Relaxed structures from a DFT study of the reaction B-N + NH3 → B-NH2 + H-N of one molecule with one B-N bond in amorphous sp²-bonded BN

They can include metastable forms, forms that only their symmetry keeps from distorting, and reference structures, such as a clean host or a free molecule. Many lattices were held, and may come from another functional. Learned potentials proposed many of the starting structures, and made any amorphous part.

A cell of the film with the gas or its products, at a minimum along the reaction's path (66 B, 3 H and 67 N atoms), relaxed in r2SCAN+rVV10:
136
Lattice="10.8452 0.2062 -0.0122 0.2051 10.6247 0.0853 -0.0116 0.0853 10.9186" pbc="T T T"
N 4.819 0.095 0.044
N 6.854 1.447 0.163
N 2.587 3.638 0.307
B 3.39 4.843 0.406
N 0.104 0.626 0.586
B 1.034 7.655 0.683
N 0.1 3.953 0.787
N 8.81 5.468 0.777
B 1.375 1.038 0.94
N 10.609 7.328 1.027
B 5.623 5.654 1.055
B 3.215 8.848 1.143
B 10.128 10.566 1.134
B 1.418 3.746 1.262
N 4.423 4.932 1.408
B 4.982 10.492 1.529
B 6.934 1.167 1.575
B 9.934 4.761 1.575
N 2.001 8.185 1.646
B 8.01 6.237 1.781
N 6.614 6.014 2.053
N 4.075 9.526 2.079
N 5.694 0.684 2.239
N 1.924 1.192 2.29
B 10.073 7.622 2.306
N 8.046 1.635 2.426
B 2.75 2.404 2.512
N 9.707 10.299 2.539
N 1.886 3.639 2.584
B 4.547 4.086 2.591
N 4.123 2.657 2.739
N 8.812 7.015 2.724
B 5.303 1.815 3.017
B 1.552 7.886 3.016
N 9.993 4.848 3.051
B 8.862 0.699 3.192
N 10.963 8.296 3.256
B 10.741 9.703 3.366
B 1.737 0.387 3.47
B 7.652 2.535 3.466
B 6.255 5.73 3.456
B 3.929 9.652 3.55
N 5.398 4.6 3.611
B 9.422 6.043 3.643
N 6.282 2.428 3.888
B 10.047 3.671 4.006
B 1.614 3.892 3.977
N 2.31 7.275 4.044
N 3.019 0.093 4.1
N 0.723 10.425 4.202
N 8.716 3.183 4.3
B 3.71 7.402 4.436
N 4.445 8.654 4.434
N 0.537 3.107 4.641
B 5.751 3.578 4.578
N 2.472 4.873 4.597
N 9.079 0.831 4.698
N 6.749 6.357 4.706
B 1.735 6.148 4.801
B 10.462 0.662 5.083
N 9.319 6.201 5.087
N 4.318 6.354 5.176
B 8.62 2.114 5.343
B 3.247 0.523 5.447
B 7.935 5.966 5.434
B 5.636 6.869 5.499
B 1.085 2.078 5.558
B 3.47 5.264 5.581
N 2.545 1.772 5.832
B 4.824 9.042 5.808
N 5.731 3.614 6.021
N 0.886 6.087 5.995
B 10.296 6.22 6.143
N 0.11 1.242 6.279
B 7.164 3.798 6.401
N 4.387 10.348 6.356
N 7.975 2.554 6.536
N 5.626 8.014 6.46
N 7.671 5.137 6.641
B 5.238 2.426 6.768
N 3.141 5.176 7.02
N 5.976 1.213 7.108
B 1.802 5.774 7.152
B 2.805 1.911 7.299
B 7.316 1.667 7.52
N 9.751 6.112 7.514
B 5.218 10.74 7.524
B 0.375 1.141 7.722
N 4.045 2.55 7.659
B 8.425 5.57 7.748
B 4.268 5.454 7.929
B 5.564 7.678 7.886
N 1.825 1.327 8.146
H 0.475 3.702 8.29
N 1.266 6.097 8.442
N 4.541 6.817 8.451
N 5.231 4.509 8.583
B 10.67 6.225 8.598
N 6.728 8.016 8.728
N 5.198 9.931 8.743
N 7.837 1.693 8.83
B 4.637 3.19 8.846
N 10.312 1.398 8.877
N 7.695 5.651 9.134
B 6.555 9.383 9.105
B 9.172 2.33 9.153
N 0.83 3.616 9.244
H 1.743 4.057 9.311
H 0.933 2.609 9.401
B 6.207 5.318 9.416
B 7.666 7.223 9.435
B 1.886 0.748 9.485
B 1.958 6.543 9.654
N 1.35 10.123 9.659
N 9.286 3.609 9.812
N 7.573 10.018 9.83
B 7.43 0.86 9.935
N 10.148 5.797 9.888
B 4.437 6.489 9.896
B 10.65 0.343 10.033
B 2.039 8.972 10.007
B 8.762 4.994 10.1
B 4.461 9.923 10.081
N 4.553 2.53 10.156
B 10.607 4.298 10.228
N 1.338 7.702 10.194
N 3.169 5.979 10.338
N 8.657 7.778 10.291
B 8.692 9.243 10.322
N 5.693 6.09 10.55
N 3.434 9.029 10.579
N 2.281 1.392 10.699
B 5.392 1.467 10.673
B 3.15 2.536 10.701
N 9.755 10.071 10.804
B 9.677 6.814 10.94

A cell of the film with the gas or its products, at a minimum along the reaction's path (66 B, 3 H and 67 N atoms), relaxed in r2SCAN+rVV10:
136
Lattice="10.8452 0.2062 -0.0122 0.2051 10.6247 0.0853 -0.0116 0.0853 10.9186" pbc="T T T"
N 4.83 0.125 0.04
N 6.865 1.472 0.15
N 2.612 3.666 0.306
B 3.41 4.871 0.386
N 10.854 0.988 0.588
H 10.39 1.906 0.681
B 1.051 7.668 0.673
N 0.115 3.888 0.753
N 8.842 5.443 0.76
B 1.429 1.059 0.94
B 5.652 5.661 1.03
N 10.637 7.321 1.016
B 3.225 8.883 1.129
B 10.089 10.534 1.149
B 1.44 3.76 1.24
N 4.446 4.952 1.386
B 9.961 4.736 1.538
B 5.001 10.512 1.521
B 6.952 1.182 1.558
N 2.009 8.225 1.638
B 8.044 6.22 1.754
N 6.646 6.015 2.026
N 4.09 9.549 2.068
N 5.721 0.696 2.233
N 1.917 1.214 2.283
B 10.098 7.606 2.295
N 8.079 1.646 2.401
B 2.773 2.433 2.497
N 9.697 10.286 2.544
N 1.909 3.659 2.57
B 4.564 4.108 2.568
N 4.146 2.67 2.723
N 8.838 7.001 2.704
B 5.332 1.837 2.998
N 10.028 4.838 3.018
B 1.571 7.895 3.008
B 8.856 0.698 3.197
N 10.979 8.297 3.245
B 7.685 2.561 3.441
B 6.279 5.745 3.429
B 10.742 9.692 3.372
B 1.726 0.394 3.472
B 3.935 9.664 3.538
N 5.412 4.621 3.587
B 9.448 6.025 3.62
N 6.316 2.46 3.857
B 10.079 3.675 3.986
B 1.642 3.902 3.967
N 2.329 7.273 4.025
N 3.009 0.096 4.089
N 0.713 10.437 4.193
N 8.747 3.19 4.28
B 3.728 7.408 4.419
N 4.454 8.666 4.419
N 0.563 3.114 4.623
B 5.763 3.599 4.554
N 2.506 4.874 4.585
N 9.067 0.834 4.693
N 6.772 6.373 4.678
B 1.757 6.143 4.789
B 10.453 0.679 5.08
N 9.34 6.179 5.063
N 4.342 6.366 5.159
B 8.622 2.132 5.33
B 3.235 0.518 5.445
B 7.952 5.969 5.411
B 5.662 6.88 5.477
B 1.091 2.092 5.552
B 3.499 5.273 5.573
N 2.541 1.764 5.834
B 4.831 9.045 5.797
N 5.712 3.634 5.994
N 0.905 6.074 5.973
B 10.319 6.186 6.125
N 0.101 1.268 6.263
B 7.149 3.819 6.385
N 5.652 8.025 6.44
N 4.371 10.338 6.352
N 7.954 2.571 6.508
N 7.668 5.152 6.621
B 5.208 2.445 6.741
N 3.165 5.191 7.006
N 5.95 1.226 7.055
B 1.821 5.779 7.143
B 2.787 1.907 7.308
B 7.28 1.683 7.479
N 9.782 6.063 7.491
B 5.213 10.749 7.504
B 0.367 1.147 7.712
N 4.028 2.564 7.651
B 8.451 5.557 7.727
B 4.291 5.464 7.911
B 5.6 7.68 7.865
N 1.808 1.299 8.139
H 0.482 3.5 8.263
N 1.292 6.149 8.417
N 4.577 6.825 8.43
N 5.251 4.513 8.563
B 10.703 6.185 8.584
N 6.755 8.035 8.715
N 5.23 9.969 8.742
N 10.236 1.319 8.814
N 7.782 1.714 8.795
B 4.635 3.206 8.828
B 9.146 2.326 9.097
N 7.722 5.653 9.114
B 6.582 9.401 9.097
N 0.852 3.557 9.207
H 1.745 4.018 9.184
B 6.24 5.317 9.393
B 7.686 7.224 9.424
B 1.832 0.821 9.499
B 1.974 6.574 9.631
N 1.313 10.18 9.743
N 9.305 3.583 9.771
N 7.603 10.033 9.837
B 10.588 0.348 9.948
B 7.409 0.882 9.909
N 10.163 5.81 9.873
B 4.466 6.492 9.873
B 2.026 9.018 10.024
N 4.55 2.546 10.139
B 10.694 4.18 10.144
B 8.828 4.99 10.073
B 4.471 9.961 10.068
N 1.355 7.737 10.186
N 3.191 6.013 10.321
N 8.666 7.78 10.299
B 8.699 9.233 10.337
N 5.722 6.092 10.526
N 3.429 9.084 10.565
N 2.281 1.411 10.724
B 5.395 1.497 10.661
B 3.148 2.57 10.689
N 9.781 10.062 10.828
B 9.71 6.807 10.916

A cell of the film after the reaction (66 B, 3 H and 67 N atoms), relaxed in r2SCAN+rVV10:
136
Lattice="10.8452 0.2062 -0.0122 0.2051 10.6247 0.0853 -0.0116 0.0853 10.9186" pbc="T T T"
N 4.779 0.15 0.07
N 6.81 1.509 0.16
N 2.607 3.642 0.306
B 3.409 4.852 0.399
N 0.112 3.904 0.735
N 8.834 5.451 0.749
B 1.047 7.667 0.684
B 1.421 1.072 0.97
B 5.65 5.68 1.036
N 10.623 7.349 1.015
N 0.029 0.803 1.147
B 3.208 8.878 1.14
B 10.103 10.583 1.114
B 1.427 3.756 1.231
N 4.447 4.967 1.399
B 9.953 4.734 1.519
B 4.968 10.517 1.546
B 6.908 1.186 1.563
N 2.01 8.201 1.646
B 8.046 6.228 1.748
H 10.7 1.432 2.044
N 6.644 6.054 2.024
N 4.093 9.513 2.08
N 5.688 0.699 2.255
N 2.084 1.244 2.259
B 10.09 7.613 2.302
N 8.048 1.606 2.399
B 2.831 2.486 2.479
N 9.557 10.171 2.478
N 1.917 3.684 2.555
B 4.603 4.141 2.586
N 4.187 2.726 2.746
N 8.845 6.986 2.71
B 5.339 1.858 3.015
N 10.02 4.818 3.002
B 1.574 7.893 3.022
B 8.76 0.593 3.169
N 10.983 8.3 3.248
B 10.699 9.691 3.28
B 1.782 0.413 3.409
B 7.7 2.536 3.435
B 6.308 5.779 3.436
B 3.945 9.629 3.549
N 5.463 4.645 3.596
B 9.456 6.004 3.612
N 6.336 2.467 3.866
B 10.091 3.657 3.968
B 1.659 3.916 3.951
N 2.342 7.277 4.039
N 0.685 10.505 4.023
N 3.205 10.668 4.186
N 8.78 3.139 4.271
B 3.745 7.398 4.433
N 4.486 8.649 4.434
N 0.584 3.118 4.598
B 5.796 3.613 4.558
N 2.525 4.874 4.586
N 9.03 0.754 4.663
N 6.797 6.395 4.694
B 1.773 6.142 4.795
B 10.445 0.662 4.971
N 9.358 6.156 5.058
N 4.359 6.356 5.174
B 8.627 2.073 5.312
B 3.238 0.496 5.439
B 7.971 5.962 5.415
B 1.117 2.077 5.487
B 5.676 6.881 5.494
B 3.51 5.267 5.582
N 2.56 1.762 5.795
B 4.846 9.037 5.813
N 5.739 3.629 5.999
N 0.917 6.071 5.976
B 10.332 6.181 6.121
N 0.116 1.23 6.162
B 7.181 3.795 6.383
N 4.371 10.329 6.361
N 7.973 2.53 6.497
N 5.662 8.021 6.465
N 7.694 5.128 6.622
B 5.218 2.443 6.732
N 3.169 5.187 7.014
N 5.947 1.222 7.061
B 1.828 5.779 7.148
B 2.784 1.928 7.267
B 7.28 1.667 7.48
N 9.789 6.08 7.487
B 5.198 10.756 7.519
B 0.37 1.176 7.6
N 4.023 2.57 7.625
B 8.46 5.569 7.727
B 4.295 5.459 7.916
B 5.596 7.681 7.888
N 1.765 1.349 8.084
H 0.466 3.553 8.238
N 1.297 6.157 8.419
N 4.578 6.819 8.442
N 5.255 4.509 8.564
B 10.703 6.206 8.585
N 10.203 1.288 8.708
N 7.767 1.723 8.806
B 4.618 3.206 8.814
N 6.727 8.069 8.755
N 5.2 10.008 8.774
B 9.123 2.332 9.085
N 7.72 5.689 9.109
B 6.544 9.43 9.145
N 0.834 3.567 9.183
H 1.743 3.996 9.181
B 1.741 0.839 9.444
B 6.245 5.326 9.392
B 7.681 7.263 9.439
B 1.972 6.57 9.639
N 1.257 10.161 9.634
N 9.304 3.593 9.74
B 10.696 10.778 9.661
B 7.375 0.917 9.935
N 10.151 5.847 9.867
B 4.46 6.475 9.882
N 7.569 10.064 9.883
B 1.999 9.018 10.016
N 4.494 2.529 10.107
B 10.69 4.145 10.142
B 8.836 5.016 10.064
B 4.422 10 10.087
N 1.345 7.737 10.188
N 3.184 6.001 10.334
N 8.667 7.832 10.306
B 8.698 9.292 10.344
N 5.718 6.087 10.529
B 3.085 2.541 10.65
N 3.374 9.124 10.573
N 2.191 1.391 10.67
B 5.346 1.515 10.669
N 9.828 10.159 10.733
B 9.708 6.842 10.908

A cell of the film with the gas or its products, at a minimum along the reaction's path (66 B, 3 H and 67 N atoms), relaxed in r2SCAN+rVV10:
136
Lattice="10.8452 0.2062 -0.0122 0.2051 10.6247 0.0853 -0.0116 0.0853 10.9186" pbc="T T T"
N 4.68 0.311 0.072
N 6.729 1.66 0.114
B 10.41 2.664 0.26
N 10.818 1.313 0.623
B 3.404 4.783 0.602
N 2.695 3.456 0.726
B 1.067 7.717 0.67
B 1.434 1.136 0.816
N 10.582 7.494 0.921
B 10.139 10.777 0.901
N 8.856 5.034 1.001
B 5.681 5.693 1.058
B 3.239 8.892 1.133
N 0.078 3.535 1.151
B 6.905 1.258 1.5
N 4.481 5.011 1.5
B 4.989 10.564 1.522
B 1.422 3.651 1.563
N 2.026 8.225 1.639
B 9.97 4.591 1.813
B 8.128 6.08 1.775
N 6.704 6.058 2.025
N 4.157 9.505 2.047
N 2.124 1.278 2.061
N 5.767 0.67 2.235
B 2.962 2.627 2.15
B 10.06 7.664 2.241
N 8.094 1.694 2.275
N 9.719 10.332 2.26
B 4.736 4.122 2.616
N 4.325 2.729 2.671
N 8.897 6.959 2.68
N 2.026 3.694 2.798
B 8.88 0.7 2.992
B 5.412 1.851 2.989
B 1.563 7.93 3.017
B 10.785 9.769 3.097
B 1.867 0.495 3.248
N 10.165 4.938 3.227
N 10.962 8.358 3.184
B 7.755 2.575 3.367
B 6.369 5.808 3.461
B 4.003 9.655 3.51
N 5.582 4.639 3.633
B 9.529 6.132 3.715
N 6.421 2.439 3.857
N 0.79 10.534 3.853
N 3.08 0.124 3.99
B 10.138 3.727 4.107
B 1.7 3.931 4.139
N 2.318 7.343 4.058
N 8.822 3.158 4.239
B 3.742 7.433 4.421
N 4.493 8.678 4.434
N 9.12 0.764 4.491
B 5.896 3.587 4.562
N 0.592 3.151 4.747
N 2.471 4.979 4.715
N 6.811 6.464 4.731
B 10.527 0.626 4.806
B 1.742 6.244 4.863
N 9.364 6.358 5.141
B 8.671 2.028 5.213
N 4.369 6.39 5.15
B 3.296 0.543 5.342
B 1.159 2.03 5.45
B 7.989 6.021 5.451
B 5.672 6.92 5.522
B 3.5 5.357 5.625
N 2.614 1.798 5.704
B 4.833 9.063 5.821
N 0.203 1.077 6.034
N 5.848 3.595 5.995
N 0.907 6.218 6.069
B 10.323 6.305 6.215
B 7.297 3.743 6.339
N 4.386 10.381 6.323
N 8.075 2.446 6.444
N 5.589 8.033 6.533
N 7.8 5.059 6.57
B 5.302 2.434 6.698
N 6.013 1.212 7.063
N 3.163 5.285 7.056
B 2.841 1.945 7.152
B 1.801 5.843 7.203
B 4.988 0.18 7.423
B 0.39 1.12 7.443
B 7.361 1.63 7.442
N 4.072 2.582 7.537
N 9.772 6.102 7.564
B 8.408 5.61 7.744
B 4.284 5.559 7.946
N 1.759 1.408 7.959
B 5.483 7.751 7.982
N 10.233 1.216 8.539
N 5.251 4.597 8.497
N 1.256 6.009 8.518
N 4.452 6.9 8.558
H 1.533 2.949 8.705
B 4.644 3.28 8.729
H 2.488 4.261 8.697
B 10.668 6.089 8.665
N 7.835 1.759 8.786
N 6.616 8.171 8.842
N 5.127 10.109 8.788
N 7.57 5.866 8.935
B 9.214 2.189 9.082
B 6.454 9.524 9.211
B 1.754 0.819 9.303
N 2.033 3.601 9.326
B 6.254 5.411 9.341
B 7.645 7.323 9.357
N 1.313 10.116 9.478
B 10.757 10.747 9.527
B 1.964 6.486 9.723
H 1.331 4.123 9.849
B 7.312 1.036 9.934
N 7.5 10.171 9.928
N 4.434 2.68 10.03
N 10.126 5.846 9.997
B 4.398 6.423 9.974
B 2.049 9.004 9.96
N 9.56 3.24 10.093
N 8.711 7.941 10.139
B 4.364 10.121 10.1
N 1.394 7.722 10.171
B 8.667 9.404 10.26
B 2.891 2.742 10.369
N 2.148 1.456 10.481
B 9.382 4.748 10.538
N 3.133 5.869 10.455
N 5.683 6.066 10.548
N 3.382 9.163 10.577
N 9.837 10.218 10.59
B 5.244 1.681 10.651
B 9.814 7.136 10.664

A cell of the film with the gas or its products, at a minimum along the reaction's path (66 B, 3 H and 67 N atoms), relaxed in r2SCAN+rVV10:
136
Lattice="10.8452 0.2062 -0.0122 0.2051 10.6247 0.0853 -0.0116 0.0853 10.9186" pbc="T T T"
N 4.784 0.295 0.147
N 6.824 1.644 0.18
N 2.535 3.768 0.312
B 10.454 2.605 0.359
B 3.436 4.924 0.397
B 1.118 7.701 0.604
N 0.034 1.051 0.716
N 10.674 7.362 0.875
B 1.459 1.139 0.976
B 5.721 5.64 1.013
B 10.204 10.721 1.004
N 8.931 4.95 1.078
N 0.155 3.458 1.242
B 3.28 8.918 1.152
B 1.546 3.696 1.427
N 4.505 4.932 1.363
B 7.01 1.248 1.568
N 2.067 8.217 1.604
B 5.065 10.555 1.595
B 8.175 5.999 1.796
B 10.075 4.562 1.875
N 6.739 5.929 2.017
N 4.153 9.561 2.107
B 10.126 7.583 2.176
N 5.866 0.654 2.304
N 2.059 1.217 2.285
N 8.18 1.713 2.352
N 9.77 10.339 2.384
B 2.933 2.401 2.553
B 4.601 4.106 2.563
N 8.934 6.931 2.647
N 4.309 2.627 2.693
N 2.197 3.705 2.693
B 5.499 1.846 3.006
B 1.611 7.906 2.98
B 8.955 0.733 3.097
N 0.156 8.084 3.147
B 10.785 9.691 3.213
N 10.298 4.979 3.273
B 7.832 2.642 3.4
B 6.322 5.741 3.419
B 1.813 0.389 3.451
N 5.391 4.656 3.61
B 4.009 9.688 3.577
B 9.603 6.173 3.721
N 6.468 2.548 3.826
N 3.068 0.108 4.134
B 10.237 3.746 4.12
B 1.775 3.974 4.052
N 2.353 7.386 4.066
N 0.776 10.399 4.067
N 8.898 3.22 4.279
B 3.776 7.482 4.445
B 5.851 3.65 4.546
N 4.554 8.714 4.455
N 9.165 0.83 4.605
N 0.713 3.114 4.691
N 2.49 5.017 4.69
N 6.826 6.383 4.662
B 1.76 6.283 4.89
B 10.546 0.622 4.97
N 9.407 6.47 5.126
N 4.4 6.438 5.161
B 8.721 2.111 5.275
B 8.045 6.057 5.396
B 3.344 0.534 5.478
B 1.243 2.044 5.513
B 5.736 6.914 5.472
B 3.536 5.393 5.612
N 2.678 1.798 5.85
B 4.949 9.08 5.829
N 5.866 3.654 5.991
N 0.954 6.242 6.105
N 0.272 1.143 6.161
B 10.341 6.48 6.25
B 7.312 3.822 6.35
N 4.478 10.372 6.391
N 8.113 2.538 6.501
N 7.862 5.124 6.533
N 5.758 8.046 6.463
B 5.33 2.504 6.744
N 3.238 5.284 7.034
N 6.056 1.278 7.07
H 0.433 4.042 7.086
B 1.874 5.809 7.248
B 2.874 2.051 7.301
B 5.073 0.219 7.47
B 7.393 1.685 7.476
B 0.455 1.186 7.582
N 4.134 2.627 7.643
N 9.75 6.365 7.565
H 9.9 3.731 7.746
B 8.428 5.77 7.689
B 4.354 5.555 7.934
B 5.654 7.755 7.902
N 10.797 4.174 7.978
N 1.778 1.615 8.154
N 4.625 6.921 8.466
N 10.263 1.185 8.633
H 0.512 3.35 8.582
N 5.301 4.604 8.561
B 10.685 5.745 8.591
N 1.328 5.892 8.558
N 7.857 1.737 8.828
B 4.677 3.322 8.829
N 6.732 8.238 8.788
N 7.589 5.927 8.884
N 5.257 10.206 8.858
B 9.23 2.116 9.197
B 6.566 9.559 9.233
B 6.307 5.469 9.334
B 7.721 7.356 9.337
B 1.829 0.949 9.46
B 2.01 6.53 9.649
N 1.427 10.219 9.581
B 10.845 10.748 9.632
B 4.531 6.575 9.917
B 7.381 1.002 9.992
N 10.093 5.705 9.971
B 2.138 9.054 9.98
N 7.608 10.146 10.013
N 4.508 2.67 10.136
N 1.428 7.792 10.099
B 4.472 10.132 10.149
N 9.553 3.13 10.23
N 8.791 7.903 10.151
B 8.769 9.355 10.323
N 3.255 6.081 10.359
N 5.779 6.176 10.545
B 9.419 4.645 10.614
B 9.873 7.026 10.61
N 3.478 9.18 10.6
N 2.261 1.504 10.699
B 5.35 1.654 10.718
B 3.101 2.689 10.662
N 9.943 10.155 10.689

A cell of the film with the gas or its products, at a minimum along the reaction's path (66 B, 3 H and 67 N atoms), relaxed in r2SCAN+rVV10:
136
Lattice="10.8452 0.2062 -0.0122 0.2051 10.6247 0.0853 -0.0116 0.0853 10.9186" pbc="T T T"
N 4.896 0.156 0.037
N 6.983 1.483 0.162
B 10.292 2.637 0.409
N 2.083 4.148 0.507
B 3.19 5.121 0.517
B 1.004 7.806 0.615
N 10.735 1.258 0.657
B 1.301 1.224 0.898
N 10.569 7.458 0.907
B 5.585 5.641 0.998
B 10.097 10.698 0.982
N 8.824 5.03 1.059
B 3.223 8.935 1.097
N 10.778 3.58 1.428
N 4.323 4.988 1.38
B 7.047 1.165 1.549
B 5.093 10.484 1.502
N 1.982 8.286 1.597
B 1.318 3.736 1.661
B 8.049 6.053 1.798
B 9.895 4.588 1.926
N 6.608 5.925 2.007
N 4.157 9.518 2.018
N 2.004 1.139 2.134
N 5.848 0.617 2.232
B 10.021 7.614 2.213
N 8.16 1.694 2.35
N 9.682 10.29 2.352
B 2.875 2.32 2.492
B 4.468 4.083 2.532
N 4.251 2.587 2.554
N 8.812 6.977 2.67
N 2.123 3.556 2.819
B 5.447 1.826 2.884
B 1.537 7.925 2.975
B 8.897 0.698 3.082
N 10.927 8.277 3.172
B 10.711 9.68 3.188
B 1.749 0.335 3.336
N 10.139 5.02 3.309
B 7.762 2.618 3.376
B 6.199 5.702 3.411
B 3.989 9.641 3.474
N 5.266 4.615 3.584
N 6.386 2.528 3.737
B 9.458 6.209 3.758
N 2.284 7.38 4.043
N 0.712 10.411 4.001
B 10.116 3.774 4.147
N 3.212 10.663 4.086
B 1.707 3.908 4.154
N 8.803 3.198 4.264
B 3.711 7.464 4.401
N 4.519 8.674 4.371
B 5.76 3.598 4.491
N 9.087 0.781 4.571
N 0.57 3.143 4.74
N 2.389 5.022 4.689
N 6.729 6.323 4.656
B 10.467 0.592 4.929
B 1.668 6.287 4.862
N 4.316 6.425 5.138
B 8.652 2.07 5.241
N 9.278 6.438 5.181
B 3.258 0.477 5.345
B 7.922 5.998 5.435
B 1.099 2.008 5.452
B 5.653 6.892 5.453
B 3.437 5.408 5.602
N 2.541 1.718 5.671
B 4.888 9.064 5.749
N 5.8 3.567 5.927
N 0.143 1.108 6.116
N 0.849 6.252 6.084
B 10.266 6.309 6.24
B 7.227 3.754 6.303
N 4.415 10.364 6.28
N 8.041 2.493 6.447
N 5.672 8.039 6.42
N 7.727 5.068 6.555
B 5.291 2.395 6.667
N 3.123 5.339 7.021
N 6.044 1.201 7.052
B 2.798 1.972 7.098
B 1.763 5.854 7.215
B 5.013 0.176 7.389
N 4.056 2.498 7.44
B 0.35 1.241 7.52
B 7.362 1.667 7.45
N 9.751 6.001 7.582
B 8.371 5.551 7.742
B 4.286 5.601 7.899
B 5.564 7.763 7.865
N 1.693 1.642 7.998
H 2.215 3.465 8.427
N 4.513 6.968 8.443
N 5.156 4.615 8.496
N 10.228 1.294 8.637
N 1.227 6.004 8.555
B 4.378 3.303 8.747
B 10.643 6.006 8.695
N 6.709 8.142 8.717
N 5.191 10.043 8.722
N 7.847 1.826 8.785
N 7.543 5.806 8.932
B 9.205 2.254 9.143
B 6.552 9.496 9.075
N 2.855 3.73 9.177
H 2.799 4.739 9.23
B 6.198 5.39 9.301
B 7.667 7.272 9.31
B 1.674 1.113 9.37
N 1.376 10.346 9.595
B 1.913 6.68 9.671
B 10.782 10.859 9.657
N 7.622 10.136 9.752
B 7.46 0.971 9.881
N 4.786 2.377 9.871
B 4.441 6.581 9.882
H 3.901 1.881 9.984
N 10.095 5.792 10.029
B 2.05 9.161 9.961
N 1.289 7.914 10.092
N 8.72 7.89 10.112
B 4.478 10.046 10.053
N 9.521 3.245 10.212
B 8.728 9.348 10.198
B 2.252 3.259 10.431
N 3.14 6.215 10.387
N 5.662 6.119 10.513
N 3.397 9.212 10.547
B 5.561 1.49 10.604
N 1.931 1.873 10.568
B 9.355 4.726 10.609
N 9.867 10.162 10.642
B 9.794 7.088 10.663

A cell of the film after the reaction (66 B, 3 H and 67 N atoms), relaxed in r2SCAN+rVV10:
136
Lattice="10.8452 0.2062 -0.0122 0.2051 10.6247 0.0853 -0.0116 0.0853 10.9186" pbc="T T T"
N 4.698 0.35 0.018
N 6.964 1.369 0.205
B 10.292 2.61 0.412
N 2.098 4.091 0.514
B 3.175 5.097 0.526
B 0.999 7.773 0.603
N 10.735 1.234 0.665
B 1.303 1.199 0.915
N 10.564 7.423 0.897
B 5.568 5.647 0.987
B 10.096 10.676 0.986
N 8.803 4.997 1.061
B 3.207 8.922 1.093
N 10.766 3.563 1.426
N 4.311 4.998 1.389
B 4.978 10.574 1.477
B 7.009 1.102 1.588
N 1.976 8.253 1.587
B 1.301 3.72 1.662
B 8.036 6.035 1.791
B 9.872 4.556 1.932
N 6.593 5.926 1.998
N 4.118 9.547 2.005
N 5.77 0.623 2.236
N 1.983 1.15 2.167
B 10.017 7.589 2.204
N 8.118 1.633 2.393
N 9.69 10.27 2.362
B 2.844 2.339 2.513
B 4.459 4.099 2.543
N 4.219 2.612 2.562
N 8.805 6.957 2.66
N 2.083 3.569 2.836
B 5.404 1.838 2.89
B 1.532 7.91 2.968
B 8.897 0.663 3.106
N 10.921 8.25 3.163
B 10.716 9.656 3.196
N 10.108 4.99 3.316
B 1.744 0.334 3.359
B 7.731 2.576 3.402
B 6.188 5.707 3.41
B 3.985 9.658 3.473
N 5.261 4.619 3.597
N 6.352 2.518 3.745
B 9.44 6.19 3.754
N 0.717 10.378 4.019
N 2.273 7.401 4.056
N 3.216 10.681 4.103
B 10.092 3.75 4.164
B 1.668 3.919 4.167
N 8.784 3.163 4.278
B 3.7 7.479 4.409
N 4.516 8.684 4.366
B 5.745 3.593 4.504
N 9.101 0.754 4.596
N 2.359 5.042 4.678
N 6.713 6.331 4.654
N 0.552 3.138 4.768
B 1.646 6.306 4.865
B 10.483 0.566 4.951
N 4.295 6.432 5.147
N 9.259 6.433 5.176
B 8.659 2.041 5.265
B 3.268 0.491 5.361
B 7.904 5.992 5.429
B 1.106 2.009 5.478
B 5.636 6.893 5.456
B 3.404 5.417 5.597
N 2.558 1.741 5.698
B 4.886 9.072 5.749
N 5.806 3.523 5.939
N 0.17 1.084 6.132
N 0.822 6.259 6.085
B 10.242 6.309 6.237
B 7.233 3.727 6.308
N 4.421 10.37 6.291
N 5.658 8.039 6.425
N 8.065 2.475 6.479
N 7.715 5.05 6.542
B 5.324 2.344 6.68
N 6.09 1.156 7.048
N 3.083 5.327 7.01
B 2.819 1.952 7.13
B 1.725 5.834 7.212
B 5.015 0.186 7.411
B 0.374 1.22 7.538
B 7.392 1.626 7.472
N 4.106 2.405 7.502
N 9.727 5.995 7.578
B 8.349 5.545 7.729
B 4.237 5.631 7.874
B 5.531 7.763 7.868
N 1.714 1.624 8.024
N 5.127 4.664 8.424
N 4.454 6.996 8.441
H 2.295 3.433 8.487
N 10.244 1.266 8.642
N 1.2 5.954 8.557
B 10.616 5.973 8.692
N 6.673 8.13 8.728
N 7.865 1.761 8.816
B 4.432 3.289 8.751
N 5.179 10.076 8.758
N 7.516 5.806 8.913
B 6.519 9.478 9.104
B 9.216 2.209 9.157
N 2.955 3.657 9.235
H 2.916 4.669 9.32
B 6.159 5.424 9.257
B 7.646 7.263 9.306
B 1.705 1.077 9.392
N 1.382 10.314 9.597
B 1.889 6.638 9.665
B 10.789 10.826 9.657
N 5.292 2.691 9.842
H 6.184 3.184 9.849
N 7.603 10.087 9.784
B 7.456 0.91 9.914
B 4.4 6.584 9.876
N 10.068 5.757 10.025
B 2.058 9.13 9.959
N 1.29 7.886 10.082
N 8.708 7.861 10.112
B 4.42 10.121 10.057
N 9.514 3.211 10.219
B 8.722 9.314 10.21
N 3.111 6.177 10.384
B 2.327 3.177 10.473
N 5.629 6.115 10.494
N 3.405 9.192 10.549
B 5.533 1.56 10.611
N 1.963 1.812 10.598
B 9.345 4.69 10.615
N 9.863 10.136 10.645
B 9.778 7.053 10.659
